Relaxed surfaces of BaPdRhSnIn (P4/nmm)

Miller indices refer to the conventional cell with roughly a = 4.7 Å, c = 10.7 Å. A slab's termination, or an adsorbate's site, needn't be the most stable one. Unless it was free, the lattice is the bulk crystal's, which may come from another functional.

A (001) slab (8 Ba, 8 In, 8 Pd, 8 Rh and 8 Sn atoms), relaxed in r2SCAN with the first 22 atoms held:
40
Lattice="6.7958 0 0 0 6.7958 0 0 0 36.6685" pbc="T T F"
Ba 5.097 0 12.891
Ba 1.699 3.398 12.891
Rh 1.699 0 14.398
Rh 5.097 3.398 14.398
Sn 0 1.699 15.613
Sn 3.398 1.699 15.613
Sn 0 5.097 15.613
Sn 3.398 5.097 15.613
Rh 5.097 0 16.828
Rh 1.699 3.398 16.828
Ba 1.699 0 18.334
Ba 5.097 3.398 18.334
In 5.097 0 19.526
In 1.699 3.398 19.526
Pd 0 1.699 20.83
Pd 3.398 1.699 20.83
Pd 0 5.097 20.83
Pd 3.398 5.097 20.83
In 1.699 0 22.134
In 5.097 3.398 22.134
Ba 5.097 0 23.326
Ba 1.699 3.398 23.326
Ba 1.699 0 8.002
In 5.097 0 9.108
In 1.699 3.398 9.108
Pd 0.017 1.682 10.329
Pd 3.381 1.682 10.329
Pd 0.017 5.114 10.329
Pd 3.381 5.114 10.329
In 5.097 3.398 11.606
In 1.699 0 11.684
Rh 1.699 0 24.793
Rh 5.097 3.398 24.85
Sn 0.037 1.662 26.046
Sn 3.361 1.662 26.046
Sn 0.037 5.133 26.046
Sn 3.361 5.133 26.046
Rh 5.097 0 27.158
Rh 1.699 3.398 27.158
Ba 5.097 3.398 28.563

A (103) slab (8 Ba, 8 In, 8 Pd, 8 Rh and 8 Sn atoms), relaxed in r2SCAN with the first 20 atoms held:
40
Lattice="4.8054 0 0 0 17.796 0 0 0 25.6613" pbc="T T F"
Pd 1.201 7.091 10.718
Sn 3.604 15.989 10.718
In 1.201 4.38 11.07
Rh 3.604 13.33 11.142
Ba 1.201 10.501 11.33
Ba 3.604 1.735 11.513
Rh 1.201 16.701 11.702
In 3.604 7.855 11.774
Pd 3.604 5.145 12.126
Sn 1.201 14.043 12.126
Pd 1.201 3.198 13.535
Sn 3.604 12.096 13.535
In 1.201 0.487 13.888
Rh 3.604 9.438 13.959
Ba 1.201 6.608 14.148
Ba 3.604 15.638 14.331
Rh 1.201 12.809 14.519
In 3.604 3.963 14.591
Pd 3.604 1.252 14.944
Sn 1.201 10.15 14.944
Sn 3.604 2.047 8.013
In 1.201 8.268 8.249
Pd 1.201 10.891 8.261
Ba 1.201 14.45 8.439
Rh 3.604 17.24 8.451
Ba 3.604 5.561 8.622
Rh 1.201 2.75 8.934
In 3.604 11.761 8.969
Sn 1.201 0.146 9.311
Pd 3.604 9.02 9.271
Sn 3.604 8.197 16.35
Pd 1.201 17.119 16.39
Rh 3.604 5.593 16.727
In 1.201 14.378 16.692
Ba 1.201 2.781 17.04
Rh 1.201 8.899 17.21
Ba 3.604 11.689 17.223
In 3.604 0.075 17.413
Pd 3.604 15.248 17.4
Sn 1.201 6.296 17.648

A (101) slab (6 Ba, 6 In, 6 Pd, 6 Rh and 6 Sn atoms), relaxed in r2SCAN with the first 12 atoms held:
30
Lattice="4.8054 0 0 0 11.4876 0 0 0 28.7998" pbc="T T F"
Ba 1.201 9.232 12.17
Ba 3.604 3.693 12.265
Sn 3.604 0.216 13.309
Pd 1.201 5.96 13.309
Rh 1.201 1.32 13.817
In 3.604 7.144 13.854
In 1.201 3.77 14.946
Rh 3.604 9.595 14.983
Pd 3.604 4.955 15.491
Sn 1.201 10.698 15.491
Ba 1.201 7.222 16.535
Ba 3.604 1.683 16.629
Ba 3.604 5.679 8.085
Sn 3.604 2.218 8.989
Pd 1.201 7.983 9.284
In 3.604 9.338 9.33
Rh 1.201 3.304 9.479
Rh 3.604 0.155 10.646
In 1.201 5.71 10.64
Pd 3.604 7.035 10.99
Sn 1.201 1.202 11.091
Sn 3.604 9.712 17.708
Pd 1.201 3.879 17.81
In 3.604 5.204 18.16
Rh 1.201 10.759 18.154
Rh 3.604 7.61 19.321
In 1.201 1.576 19.47
Pd 3.604 2.931 19.516
Sn 1.201 8.696 19.811
Ba 1.201 5.235 20.715

A (112) slab (8 Ba, 8 In, 8 Pd, 8 Rh and 8 Sn atoms), relaxed in r2SCAN with the first 20 atoms held:
40
Lattice="6.7958 0 0 0 12.4522 0 0 0 25.8628" pbc="T T F"
Rh 3.398 2.608 10.747
In 3.398 8.909 10.796
Ba 0 9.907 11.446
Sn 1.699 0.663 11.508
Sn 5.097 0.663 11.508
Pd 1.699 6.889 11.508
Pd 5.097 6.889 11.508
Ba 0 3.87 11.569
In 3.398 4.869 12.22
Rh 3.398 11.17 12.268
Rh 0 0.754 13.595
In 0 7.054 13.643
Ba 3.398 8.053 14.293
Ba 3.398 2.016 14.417
Pd 1.699 5.034 14.355
Pd 5.097 5.034 14.355
Sn 1.699 11.261 14.355
Sn 5.097 11.261 14.355
In 0 3.015 15.067
Rh 0 9.315 15.116
In 0 10.43 8.071
Rh 0 4.318 8.486
Ba 3.398 11.687 8.494
Ba 3.398 5.584 8.57
Pd 1.924 8.633 8.636
Pd 4.872 8.633 8.636
Sn 1.631 2.345 8.753
Sn 5.165 2.345 8.753
In 0 6.854 9.314
Rh 0 0.338 9.399
In 3.398 5.069 16.549
Rh 3.398 11.585 16.464
Sn 1.767 9.579 17.109
Sn 5.029 9.579 17.109
Pd 1.474 3.29 17.227
Pd 5.322 3.29 17.227
Ba 0 6.34 17.293
Ba 0 0.237 17.369
Rh 3.398 7.605 17.377
In 3.398 1.493 17.792
